Relaxed crystal structures

MgRh3 (Imm2), relaxed in revTPSS:
{"group": "Imm2", "cell": {"a": 2.734, "b": 8.7, "c": 4.707}, "sites": [["Mg", "2a", 0, 0, 0], ["Rh", "2b", 0, 0.5, 0.0119], ["Rh", "4d", 0, 0.2458, 0.3288]]}

Ta3Co5 (Cmcm), relaxed in r2SCAN:
{"group": "Cmcm", "cell": {"a": 8.002, "b": 6.37, "c": 8.359}, "sites": [["Ta", "4c", 0, 0.021, 0.25], ["Ta", "8e", 0.291, 0, 0], ["Co", "4c", 0, 0.4877, 0.25], ["Co", "8f", 0, 0.2096, 0.5078], ["Co", "8g", 0.2373, 0.7472, 0.25]]}

Ta3Co5 (R-3m), relaxed in r2SCAN:
{"group": "R-3m", "cell": {"a": 9.647, "c": 11.822}, "sites": [["Ta", "3a", 0, 0, 0], ["Ta", "6c", 0, 0, 0.3764], ["Ta", "18h", 0.829, 0.171, 0.0409], ["Co", "9e", 0.5, 0, 0], ["Co", "18h", 0.0859, 0.9141, 0.1698], ["Co", "18g", 0.2501, 0, 0.5]]}

Ti7Rh (Immm), relaxed in r2SCAN:
{"group": "Immm", "cell": {"a": 3.091, "b": 4.525, "c": 18.902}, "sites": [["Ti", "2a", 0, 0, 0], ["Ti", "4i", 0, 0, 0.2644], ["Ti", "4j", 0.5, 0, 0.1312], ["Ti", "4j", 0.5, 0, 0.3894], ["Rh", "2c", 0.5, 0.5, 0]]}

MgPd3 (Imm2), relaxed in r2SCAN:
{"group": "Imm2", "cell": {"a": 2.909, "b": 8.988, "c": 4.663}, "sites": [["Mg", "2a", 0, 0, 0], ["Pd", "2b", 0, 0.5, 0.0004], ["Pd", "4d", 0, 0.2531, 0.3709]]}

Ti7Rh (Im-3m), relaxed in r2SCAN:
{"group": "Im-3m", "cell": {"a": 6.411}, "sites": [["Rh", "2a", 0, 0, 0], ["Ti", "6b", 0, 0.5, 0.5], ["Ti", "8c", 0.25, 0.25, 0.25]]}
